Relaxed structures: I4/m Ti5Te4(110) on P63/mmc BN(0001)

3 cells of Ti5Te4(110) on 14 of BN(0001), with [1-1-3] along [01-10]; the film is strained by −0.9% and −4.9% in the plane and +2.2% along its normal. The learned potential PET-MAD placed the film on the substrate, for up to three pairs of terminations. DFT then relaxed up to 6 Å on each side of the interface, with the rest of the substrate held and the rest of the film rigid, and the same atoms of each slab alone.

The interface (84 B, 84 N, 24 Te and 30 Ti atoms), relaxed in r2SCAN+rVV10:
222
Lattice="-7.5069 -4.3341 0 2.5023 -8.6682 0 0 0 46.08" pbc="T T F"
B -4.988 -11.557 6.925
N -4.988 -10.113 6.925
N -2.486 -10.113 6.925
B -3.737 -9.39 6.925
B -1.235 -9.39 6.925
N -6.239 -7.946 6.925
N -3.737 -7.946 6.925
N -1.235 -7.946 6.925
N 1.268 -7.946 6.925
B -4.988 -7.223 6.925
B -2.486 -7.223 6.925
B 0.017 -7.223 6.925
N -4.988 -5.779 6.925
N -2.486 -5.779 6.925
N 0.017 -5.779 6.925
B -6.239 -5.056 6.925
B -3.737 -5.056 6.925
B -1.235 -5.056 6.925
B 1.268 -5.056 6.925
N -6.239 -3.612 6.925
N -3.737 -3.611 6.925
N -1.235 -3.611 6.925
B -4.988 -2.889 6.925
B -2.486 -2.889 6.925
B 0.017 -2.889 6.925
N -2.486 -1.444 6.925
N 0.016 -1.444 6.925
B -1.234 -0.722 6.925
N -5.014 -11.567 10.248
B -5.014 -10.122 10.248
B -2.512 -10.122 10.248
N -3.763 -9.4 10.248
N -1.261 -9.4 10.248
B -6.265 -7.955 10.248
B -3.763 -7.955 10.248
B -1.261 -7.955 10.248
B 1.242 -7.955 10.248
N -5.014 -7.233 10.248
N -2.512 -7.233 10.248
N -0.01 -7.233 10.248
B -5.014 -5.788 10.248
B -2.512 -5.788 10.248
B -0.01 -5.788 10.248
N -6.266 -5.066 10.248
N -3.763 -5.066 10.248
N -1.261 -5.066 10.248
N 1.241 -5.066 10.248
B -6.265 -3.621 10.248
B -3.763 -3.621 10.248
B -1.261 -3.621 10.248
N -5.014 -2.899 10.248
N -2.512 -2.898 10.248
N -0.01 -2.898 10.248
B -2.512 -1.454 10.248
B -0.01 -1.454 10.248
N -1.261 -0.732 10.248
B -5.005 -11.558 13.617
N -5.005 -10.113 13.617
N -2.502 -10.113 13.617
B -3.753 -9.39 13.617
B -1.251 -9.39 13.617
N -6.256 -7.946 13.617
N -3.753 -7.946 13.617
N -1.251 -7.946 13.617
N 1.251 -7.946 13.617
B -5.005 -7.223 13.617
B -2.502 -7.223 13.617
B 0 -7.223 13.617
N -5.005 -5.779 13.617
N -2.502 -5.779 13.617
N 0 -5.779 13.617
B -6.256 -5.056 13.617
B -3.753 -5.056 13.617
B -1.251 -5.056 13.617
B 1.251 -5.056 13.617
N -6.256 -3.612 13.617
N -3.753 -3.612 13.617
N -1.251 -3.612 13.617
B -5.005 -2.889 13.617
B -2.502 -2.889 13.617
B 0 -2.889 13.617
N -2.502 -1.445 13.617
N 0 -1.445 13.617
B -1.251 -0.722 13.617
N -5.005 -11.558 16.852
B -5.005 -10.113 16.852
B -2.502 -10.113 16.852
N -3.753 -9.39 16.852
N -1.251 -9.39 16.852
B -6.256 -7.946 16.852
B -3.753 -7.946 16.852
B -1.251 -7.946 16.852
B 1.251 -7.946 16.852
N -5.005 -7.223 16.852
N -2.502 -7.223 16.852
N 0 -7.223 16.852
B -5.005 -5.779 16.852
B -2.502 -5.779 16.852
B 0 -5.779 16.852
N -6.256 -5.056 16.852
N -3.753 -5.056 16.852
N -1.251 -5.056 16.852
N 1.251 -5.056 16.852
B -6.256 -3.612 16.852
B -3.753 -3.612 16.852
B -1.251 -3.612 16.852
N -5.005 -2.889 16.852
N -2.502 -2.889 16.852
N 0 -2.889 16.852
B -2.502 -1.445 16.852
B 0 -1.445 16.852
N -1.251 -0.722 16.852
N -3.752 -12.273 20.169
B -5.004 -11.551 20.171
B -2.501 -11.55 20.172
N -5.004 -10.106 20.172
N -2.502 -10.105 20.174
N 0.001 -10.107 20.173
B -3.753 -9.383 20.172
B -1.25 -9.386 20.172
B 1.253 -9.385 20.171
N -6.254 -7.939 20.174
N -3.753 -7.938 20.173
N -1.25 -7.942 20.171
N 1.253 -7.941 20.168
B -5.004 -7.215 20.17
B -2.501 -7.218 20.171
B 0.001 -7.219 20.169
N -5.005 -5.771 20.17
N -2.502 -5.774 20.168
N 0.001 -5.774 20.17
B -3.752 -5.05 20.169
B -1.25 -5.052 20.172
B 1.251 -5.05 20.172
B -6.256 -5.049 20.17
N -3.752 -3.606 20.171
N -1.249 -3.607 20.172
B -2.501 -2.884 20.172
B 0.001 -2.884 20.172
N 0.001 -1.439 20.172
N -5.004 -11.547 23.439
N -2.502 -7.212 23.441
B -2.501 -5.766 23.444
N -6.255 -5.046 23.441
B -3.752 -12.268 23.452
N -2.502 -11.544 23.482
B -5.003 -10.103 23.48
B -2.503 -10.102 23.507
B 0.002 -10.102 23.5
N -3.753 -9.378 23.496
N -1.25 -9.378 23.531
N 1.253 -9.38 23.467
B -6.255 -7.936 23.509
B -3.751 -7.934 23.48
B -1.25 -7.932 23.473
B 1.252 -7.934 23.454
N -5.003 -7.211 23.51
N 0.001 -7.212 23.453
B -5.002 -5.764 23.468
B 0.001 -5.768 23.466
N -3.751 -5.043 23.451
N -1.249 -5.045 23.451
N 1.252 -5.046 23.494
B -3.753 -3.598 23.48
B -1.251 -3.602 23.488
N -2.501 -2.877 23.495
N 0.001 -2.878 23.51
B 0.002 -1.434 23.468
Te 1.573 -7.617 26.904
Te -1.762 -6.175 26.9
Te -5.094 -4.723 26.903
Ti -0.842 -8.712 27.371
Ti -4.183 -7.262 27.375
Ti -0.003 -1.486 27.379
Te -3.259 -9.805 27.633
Te 0.912 -4.029 27.635
Te -2.421 -2.582 27.632
Ti -4.015 -12.047 28.919
Ti 0.154 -6.27 28.919
Ti -3.177 -4.825 28.919
Ti 0.983 -9.062 29.392
Ti -2.352 -7.618 29.391
Ti -5.689 -6.172 29.392
Ti -1.508 -10.361 29.737
Ti -4.845 -8.916 29.739
Ti -0.676 -3.138 29.74
Te 1.88 -6.868 30.985
Te -1.456 -5.424 30.986
Te -4.792 -3.979 30.985
Ti -0.513 -7.929 31.673
Ti -3.849 -6.485 31.673
Ti -7.186 -5.04 31.673
Te -2.955 -9.086 31.798
Te -6.292 -7.641 31.798
Te -2.121 -1.863 31.798
Te -0.088 -6.871 34.19
Te -3.425 -5.426 34.19
Te -6.761 -3.982 34.19
Ti 0.807 -9.472 34.322
Ti -2.529 -8.027 34.322
Ti -5.866 -6.582 34.322
Te -1.593 -10.544 35.001
Te -4.929 -9.099 35.001
Te -0.759 -3.321 35.001
Ti 1.796 -7.071 36.234
Ti -1.54 -5.626 36.234
Ti -4.877 -4.181 36.234
Ti -0.696 -8.359 36.604
Ti -4.032 -6.915 36.604
Ti 0.139 -1.136 36.604
Ti -3.19 -9.645 37.084
Ti 0.981 -3.866 37.084
Ti -2.355 -2.421 37.084
Te -3.959 -11.941 38.335
Te 0.212 -6.163 38.335
Te -3.125 -4.718 38.335
Ti 1.123 -8.721 38.636
Ti -2.214 -7.276 38.636
Ti -5.55 -5.832 38.636
Te -1.293 -9.805 39.137
Te -4.63 -8.361 39.137
Te -0.459 -2.582 39.137

The strained slab of I4/m Ti5Te4(110) alone (24 Te and 30 Ti atoms), relaxed in r2SCAN+rVV10:
54
Lattice="-7.5069 -4.3341 0 2.5023 -8.6682 0 0 0 25.6" pbc="T T F"
Te 1.568 -7.634 6.674
Te -1.768 -6.19 6.674
Te -5.105 -4.745 6.674
Ti -0.846 -8.72 7.189
Ti -4.183 -7.275 7.189
Ti -0.012 -1.497 7.189
Te -3.264 -9.818 7.449
Te 0.907 -4.039 7.449
Te -2.43 -2.594 7.449
Ti -4.022 -12.068 8.709
Ti 0.148 -6.289 8.709
Ti -3.188 -4.845 8.709
Ti 0.977 -9.071 9.193
Ti -2.359 -7.626 9.193
Ti -5.695 -6.181 9.193
Ti -1.515 -10.37 9.548
Ti -4.851 -8.925 9.548
Ti -0.681 -3.146 9.548
Te 1.875 -6.879 10.781
Te -1.462 -5.435 10.781
Te -4.798 -3.99 10.781
Ti -0.518 -7.937 11.478
Ti -3.854 -6.492 11.478
Ti -7.191 -5.048 11.478
Te -2.96 -9.094 11.602
Te -6.297 -7.649 11.602
Te -2.126 -1.87 11.602
Te -0.093 -6.879 13.995
Te -3.429 -5.434 13.995
Te -6.766 -3.99 13.995
Ti 0.802 -9.479 14.127
Ti -2.534 -8.035 14.127
Ti -5.871 -6.59 14.127
Te -1.598 -10.552 14.806
Te -4.934 -9.107 14.806
Te -0.763 -3.328 14.806
Ti 1.791 -7.078 16.039
Ti -1.545 -5.634 16.039
Ti -4.882 -4.189 16.039
Ti -0.7 -8.367 16.409
Ti -4.037 -6.923 16.409
Ti 0.134 -1.144 16.409
Ti -3.194 -9.652 16.889
Ti 0.976 -3.874 16.889
Ti -2.36 -2.429 16.889
Te -3.964 -11.949 18.14
Te 0.207 -6.17 18.14
Te -3.13 -4.726 18.14
Ti 1.118 -8.729 18.441
Ti -2.219 -7.284 18.441
Ti -5.555 -5.84 18.441
Te -1.298 -9.813 18.942
Te -4.634 -8.368 18.942
Te -0.464 -2.59 18.942
